Relaxed point defects in GaAlO3 (R-3)

Each is one defect in a periodic cell, named by the atoms that it adds and removes. Nearby atoms may have rearranged, and its site needn't be the most stable one. Unless it was free, the lattice is the bulk crystal's, which may come from another functional.

One interstitial Ne atom (Al16Ga16NeO48), loosely relaxed in r2SCAN:
81
Lattice="-4.8685 -8.4325 0 -9.737 0 0 -4.8685 -2.8108 -8.8278" pbc="T T T"
Ga -9.743 -8.438 -8.501
Ga -12.169 -4.21 -8.5
Ga -7.295 -4.223 -8.501
Ga -14.603 -8.433 -8.445
O -13.658 -9.896 -7.672
O -8.796 -9.878 -7.676
O -11.479 -8.557 -7.71
O -16.34 -8.524 -7.672
O -13.814 -6.882 -7.673
O -8.941 -6.881 -7.724
O -11.223 -5.685 -7.725
O -6.322 -5.667 -7.709
O -13.889 -4.308 -7.675
O -9.044 -4.305 -7.725
O -6.523 -2.681 -7.676
O -11.406 -2.645 -7.708
Al -12.164 -7.052 -6.847
Al -7.285 -7.013 -6.846
Al -9.759 -2.81 -6.845
Al -4.868 -2.813 -6.827
Al -9.736 -5.622 -6.53
Al -12.175 -9.853 -6.411
Al -17.047 -9.827 -6.41
Al -14.59 -5.623 -6.411
O -10.699 -7.069 -5.663
O -8.001 -5.736 -5.664
O -10.511 -4.071 -5.665
O -15.39 -9.973 -5.557
O -10.529 -10.001 -5.553
O -12.881 -8.35 -5.557
O -15.541 -6.985 -5.557
O -5.551 -4.126 -5.554
O -13.128 -2.749 -5.554
O -8.013 -8.318 -5.546
O -12.931 -5.775 -5.547
O -8.265 -2.783 -5.546
Ga -9.747 -8.46 -4.743
Ga -14.604 -8.435 -4.744
Ga -12.189 -4.2 -4.741
Ga -7.275 -4.214 -4.744
Ne -9.735 -5.624 -4.414
Ga -12.196 -7.034 -4.084
Ga -7.283 -7.049 -4.085
Ga -9.724 -2.787 -4.084
Ga -4.867 -2.813 -4.083
O -11.206 -8.465 -3.282
O -6.344 -8.5 -3.275
O -13.922 -7.121 -3.274
O -6.541 -5.472 -3.283
O -3.932 -4.263 -3.27
O -11.459 -2.929 -3.281
O -6.591 -2.898 -3.27
O -4.08 -1.275 -3.271
O -8.941 -1.246 -3.274
O -8.963 -7.179 -3.164
O -11.47 -5.51 -3.165
O -8.774 -4.178 -3.164
Al -4.882 -5.625 -2.417
Al -7.295 -1.394 -2.416
Al -2.425 -1.42 -2.417
Al -9.735 -5.624 -2.298
Al -14.604 -8.435 -2.001
Al -9.714 -8.439 -1.983
Al -12.187 -4.234 -1.982
Al -7.308 -4.196 -1.982
O -12.95 -8.566 -1.152
O -5.581 -6.939 -1.153
O -5.659 -4.366 -1.155
O -3.132 -2.725 -1.156
O -10.676 -1.369 -1.153
O -5.813 -1.354 -1.156
O -8.066 -8.604 -1.119
O -10.427 -6.942 -1.104
O -13.149 -5.582 -1.118
O -8.249 -5.563 -1.103
O -10.531 -4.369 -1.103
O -7.992 -2.691 -1.119
Ga -4.869 -2.816 -0.382
Ga -12.175 -7.026 -0.327
Ga -7.302 -7.037 -0.329
Ga -9.728 -2.81 -0.328
